Relaxed crystal structures

URh6Sn (P4/mmm), relaxed in r2SCAN:
{"group": "P4/mmm", "cell": {"a": 3.975, "c": 7.852}, "sites": [["U", "1a", 0, 0, 0], ["Rh", "1c", 0.5, 0.5, 0], ["Rh", "1d", 0.5, 0.5, 0.5], ["Rh", "4i", 0, 0.5, 0.2464], ["Sn", "1b", 0, 0, 0.5]]}

RhPbBi (Fmmm), relaxed in r2SCAN:
{"group": "Fmmm", "cell": {"a": 9.426, "b": 9.651, "c": 5.995}, "sites": [["Rh", "8f", 0.25, 0.25, 0.25], ["Pb", "8g", 0.1657, 0, 0], ["Bi", "8h", 0, 0.3342, 0]]}

Mg2Rh2Al (I4/mmm), relaxed in r2SCAN:
{"group": "I4/mmm", "cell": {"a": 3.039, "c": 16.649}, "sites": [["Al", "2a", 0, 0, 0], ["Rh", "4e", 0, 0, 0.4131], ["Mg", "4e", 0, 0, 0.1805]]}

ScMg2Rh2 (I4/mmm), relaxed in r2SCAN:
{"group": "I4/mmm", "cell": {"a": 3.183, "c": 16.554}, "sites": [["Sc", "2a", 0, 0, 0], ["Rh", "4e", 0, 0, 0.4035], ["Mg", "4e", 0, 0, 0.1856]]}

LuMg2Rh2 (I4/mmm), relaxed in r2SCAN:
{"group": "I4/mmm", "cell": {"a": 3.259, "c": 16.462}, "sites": [["Lu", "2a", 0, 0, 0], ["Rh", "4e", 0, 0, 0.3963], ["Mg", "4e", 0, 0, 0.1893]]}

Mg2ZrRh2 (I4/mmm), relaxed in r2SCAN:
{"group": "I4/mmm", "cell": {"a": 3.233, "c": 16.54}, "sites": [["Zr", "2a", 0, 0, 0], ["Rh", "4e", 0, 0, 0.4052], ["Mg", "4e", 0, 0, 0.1887]]}

LuRh2Cd2 (I4/mmm), relaxed in r2SCAN:
{"group": "I4/mmm", "cell": {"a": 3.299, "c": 16.545}, "sites": [["Lu", "2a", 0, 0, 0], ["Rh", "4e", 0, 0, 0.4012], ["Cd", "4e", 0, 0, 0.1935]]}

LuScMg4Rh4 (Cmmm), relaxed in r2SCAN:
{"group": "Cmmm", "cell": {"a": 4.559, "b": 16.486, "c": 4.557}, "sites": [["Sc", "2a", 0, 0, 0], ["Lu", "2c", 0.5, 0, 0.5], ["Rh", "4i", 0, 0.3998, 0], ["Rh", "4j", 0, 0.1004, 0.5], ["Mg", "4i", 0, 0.1869, 0], ["Mg", "4j", 0, 0.3118, 0.5]]}

LuScMg4Rh4 (P4/mmm), relaxed in r2SCAN:
{"group": "P4/mmm", "cell": {"a": 3.219, "c": 16.517}, "sites": [["Sc", "1a", 0, 0, 0], ["Lu", "1d", 0.5, 0.5, 0.5], ["Rh", "2h", 0.5, 0.5, 0.0963], ["Rh", "2g", 0, 0, 0.3961], ["Mg", "2g", 0, 0, 0.1843], ["Mg", "2h", 0.5, 0.5, 0.3093]]}

LuScMg4Rh4 (Amm2), relaxed in r2SCAN:
{"group": "Amm2", "cell": {"a": 3.246, "b": 10.636, "c": 10.303}, "sites": [["Lu", "2b", 0.5, 0, 0.165], ["Sc", "2b", 0.5, 0, 0.8566], ["Mg", "4e", 0.5, 0.3497, 0.0134], ["Mg", "4d", 0, 0.2487, 0.7614], ["Rh", "2a", 0, 0, 0.3719], ["Rh", "2a", 0, 0, 0.661], ["Rh", "4d", 0, 0.1494, 0.0059]]}
